Relaxed structures from a DFT study of atomic C adsorbed on Si/Ti-terminated Ti5Si3(0001)

They can include metastable forms and reference structures, such as a clean host or a free molecule. Learned potentials proposed many of the starting structures, and made any amorphous part.

A slab (CSi36Ti54, net moment 2 μB), relaxed in rev-vdW-DF2 with the first 48 atoms held:
91
Lattice="12.894 0 0 -6.447 11.1665 0 0 0 22.5" pbc="T T F"
Si 6.447 0.807 6
Si 2.525 1.458 6
Si 10.369 1.458 6
Ti 0 1.858 6
Ti 4.838 2.793 6
Ti 8.056 2.793 6
Si 0 4.529 6
Si 3.922 5.18 6
Si 8.972 5.18 6
Ti 6.447 5.58 6
Ti -1.609 6.515 6
Ti 1.609 6.515 6
Si 6.447 8.251 6
Si -2.525 8.902 6
Si 2.525 8.902 6
Ti 0 9.303 6
Ti -4.838 10.237 6
Ti 4.838 10.237 6
Ti 4.298 0 7.276
Ti 8.596 0 7.276
Ti -2.149 3.722 7.276
Ti 2.149 3.722 7.276
Ti -4.298 7.444 7.276
Ti 4.298 7.444 7.276
Ti 1.609 0.929 8.552
Ti 11.285 0.929 8.552
Ti 6.447 1.864 8.552
Si 3.922 2.264 8.552
Si 8.972 2.264 8.552
Si 0 2.915 8.552
Ti 4.838 4.651 8.552
Ti 8.056 4.651 8.552
Ti 0 5.586 8.552
Si -2.525 5.987 8.552
Si 2.525 5.987 8.552
Si 6.447 6.637 8.552
Ti -1.609 8.373 8.552
Ti 1.609 8.373 8.552
Ti 6.447 9.308 8.552
Si -3.922 9.709 8.552
Si 3.922 9.709 8.552
Si 0 10.36 8.552
Ti 4.298 0 9.829
Ti 8.596 0 9.829
Ti -2.149 3.722 9.829
Ti 2.149 3.722 9.829
Ti -4.298 7.444 9.829
Ti 4.298 7.444 9.829
Ti -0.025 1.874 11.02
Si 8.96 5.173 11.044
Ti -4.836 10.209 11.019
Si 6.44 0.756 11.107
Si 2.526 1.458 11.127
Si 10.325 1.494 11.118
Ti 4.844 2.797 11.084
Ti 8.004 2.795 11.071
Si -0.009 4.512 11.108
Si 3.873 5.2 11.107
Ti 6.422 5.535 11.073
Ti -1.606 6.518 11.087
Ti 1.577 6.554 11.079
Si 6.457 8.195 11.117
Si -2.545 8.903 11.107
Si 2.597 8.944 11.106
Ti 0.017 9.256 11.08
Ti 5.003 10.333 11.259
Ti 2.129 3.716 12.527
Ti 10.666 3.797 12.518
Ti 8.621 7.338 12.517
Ti -2.163 11.152 12.527
Ti 4.306 7.481 12.556
Ti 2.184 11.155 12.556
Ti 1.114 0.643 13.303
Ti 6.327 1.829 13.473
Ti 4.747 4.564 13.473
Ti 8.087 4.67 13.467
Ti 0.006 5.611 13.476
Ti -1.585 8.365 13.474
Ti 1.635 8.388 13.477
Ti 11.073 1.207 13.611
Si -0.027 2.953 13.595
Si 2.501 6.004 13.649
Ti 6.582 8.986 13.61
Si -3.902 9.666 13.594
Si 3.852 2.224 13.668
Si 8.769 2.322 13.652
Si 6.395 6.433 13.655
Si 4.101 9.812 13.741
Si 0.002 10.329 13.651
C 5.766 10.774 13.663
Si -2.457 6.025 13.754

A slab (CSi36Ti54, net moment 1.2 μB), relaxed in rev-vdW-DF2 with the first 48 atoms held:
91
Lattice="12.894 0 0 -6.447 11.1665 0 0 0 22.5" pbc="T T F"
Si 6.447 0.807 6
Si 2.525 1.458 6
Si 10.369 1.458 6
Ti 0 1.858 6
Ti 4.838 2.793 6
Ti 8.056 2.793 6
Si 0 4.529 6
Si 3.922 5.18 6
Si 8.972 5.18 6
Ti 6.447 5.58 6
Ti -1.609 6.515 6
Ti 1.609 6.515 6
Si 6.447 8.251 6
Si -2.525 8.902 6
Si 2.525 8.902 6
Ti 0 9.303 6
Ti -4.838 10.237 6
Ti 4.838 10.237 6
Ti 4.298 0 7.276
Ti 8.596 0 7.276
Ti -2.149 3.722 7.276
Ti 2.149 3.722 7.276
Ti -4.298 7.444 7.276
Ti 4.298 7.444 7.276
Ti 1.609 0.929 8.552
Ti 11.285 0.929 8.552
Ti 6.447 1.864 8.552
Si 3.922 2.264 8.552
Si 8.972 2.264 8.552
Si 0 2.915 8.552
Ti 4.838 4.651 8.552
Ti 8.056 4.651 8.552
Ti 0 5.586 8.552
Si -2.525 5.987 8.552
Si 2.525 5.987 8.552
Si 6.447 6.637 8.552
Ti -1.609 8.373 8.552
Ti 1.609 8.373 8.552
Ti 6.447 9.308 8.552
Si -3.922 9.709 8.552
Si 3.922 9.709 8.552
Si 0 10.36 8.552
Ti 4.298 0 9.829
Ti 8.596 0 9.829
Ti -2.149 3.722 9.829
Ti 2.149 3.722 9.829
Ti -4.298 7.444 9.829
Ti 4.298 7.444 9.829
Ti -1.581 6.532 11.018
Ti 1.582 6.531 11.018
Ti 0 9.27 11.018
Si 6.447 0.758 11.134
Si 2.539 1.466 11.064
Si 10.354 1.467 11.064
Ti 0 1.82 11.076
Ti 4.862 2.807 11.088
Ti 8.032 2.807 11.087
Si 0 4.494 11.129
Si 3.88 5.204 11.134
Si 9.014 5.204 11.134
Ti 6.447 5.553 11.088
Si 6.447 8.234 11.064
Si -2.555 8.92 11.13
Si 2.555 8.919 11.129
Ti -4.871 10.257 11.076
Ti 4.87 10.257 11.076
Ti 4.236 0.048 12.54
Ti 8.659 0.045 12.539
Ti 2.158 3.645 12.54
Ti 10.738 3.645 12.539
Ti 4.369 7.476 12.54
Ti 8.524 7.475 12.54
Ti 1.631 0.941 13.465
Ti 11.267 0.94 13.464
Ti 6.448 1.9 13.482
Ti 4.869 4.634 13.483
Ti 8.026 4.633 13.482
Ti -0.001 5.689 13.537
Si -2.601 5.943 13.492
Si 2.602 5.942 13.491
Ti -1.519 8.322 13.537
Ti 1.519 8.323 13.536
Ti 6.448 9.285 13.465
Si 0 10.447 13.491
Si 3.968 2.291 13.75
Si 8.928 2.29 13.746
Si 0 2.864 13.683
Si 6.447 6.586 13.749
Si -3.965 9.734 13.681
Si 3.967 9.735 13.684
C 0.002 7.442 14.394

A slab (CSi36Ti54, net moment 1.8 μB), relaxed in rev-vdW-DF2 with the first 48 atoms held:
91
Lattice="12.894 0 0 -6.447 11.1665 0 0 0 22.5" pbc="T T F"
Si 6.447 0.807 6
Si 2.525 1.458 6
Si 10.369 1.458 6
Ti 0 1.858 6
Ti 4.838 2.793 6
Ti 8.056 2.793 6
Si 0 4.529 6
Si 3.922 5.18 6
Si 8.972 5.18 6
Ti 6.447 5.58 6
Ti -1.609 6.515 6
Ti 1.609 6.515 6
Si 6.447 8.251 6
Si -2.525 8.902 6
Si 2.525 8.902 6
Ti 0 9.303 6
Ti -4.838 10.237 6
Ti 4.838 10.237 6
Ti 4.298 0 7.276
Ti 8.596 0 7.276
Ti -2.149 3.722 7.276
Ti 2.149 3.722 7.276
Ti -4.298 7.444 7.276
Ti 4.298 7.444 7.276
Ti 1.609 0.929 8.552
Ti 11.285 0.929 8.552
Ti 6.447 1.864 8.552
Si 3.922 2.264 8.552
Si 8.972 2.264 8.552
Si 0 2.915 8.552
Ti 4.838 4.651 8.552
Ti 8.056 4.651 8.552
Ti 0 5.586 8.552
Si -2.525 5.987 8.552
Si 2.525 5.987 8.552
Si 6.447 6.637 8.552
Ti -1.609 8.373 8.552
Ti 1.609 8.373 8.552
Ti 6.447 9.308 8.552
Si -3.922 9.709 8.552
Si 3.922 9.709 8.552
Si 0 10.36 8.552
Ti 4.298 0 9.829
Ti 8.596 0 9.829
Ti -2.149 3.722 9.829
Ti 2.149 3.722 9.829
Ti -4.298 7.444 9.829
Ti 4.298 7.444 9.829
Si 10.381 1.451 11.044
Ti -1.611 6.485 11.02
Ti 0.025 9.319 11.02
Si 6.456 0.791 11.106
Si 2.572 1.476 11.106
Ti 0.025 1.812 11.074
Ti 4.87 2.832 11.082
Ti 8.054 2.795 11.085
Si -0.01 4.473 11.116
Si 3.848 5.222 11.107
Si 8.99 5.18 11.106
Ti 6.429 5.533 11.082
Si 6.454 8.201 11.106
Si -2.527 8.903 11.129
Si 2.568 8.938 11.116
Ti -4.845 10.241 11.081
Ti 4.891 10.239 11.074
Ti 1.442 6.612 11.257
Ti 4.319 -0.001 12.527
Ti 8.676 0.072 12.518
Ti 10.722 3.617 12.518
Ti -4.287 7.427 12.527
Ti 2.139 3.755 12.556
Ti 4.264 7.437 12.556
Ti -1.114 8.088 13.301
Ti 1.7 0.842 13.472
Ti 11.252 0.948 13.469
Ti 6.442 1.89 13.473
Ti 8.031 4.642 13.473
Ti 4.8 4.673 13.481
Ti 6.568 9.273 13.472
Ti -0.136 5.264 13.61
Si -2.545 5.944 13.595
Ti 1.82 8.652 13.61
Si 0.027 10.398 13.595
Si 3.948 2.285 13.655
Si 0.051 2.71 13.657
Si 2.348 6.089 13.736
Si 6.443 6.605 13.655
C 0.682 7.051 13.662
Si -3.849 9.667 13.661
Si 4.126 9.767 13.657
Si 8.905 2.303 13.752
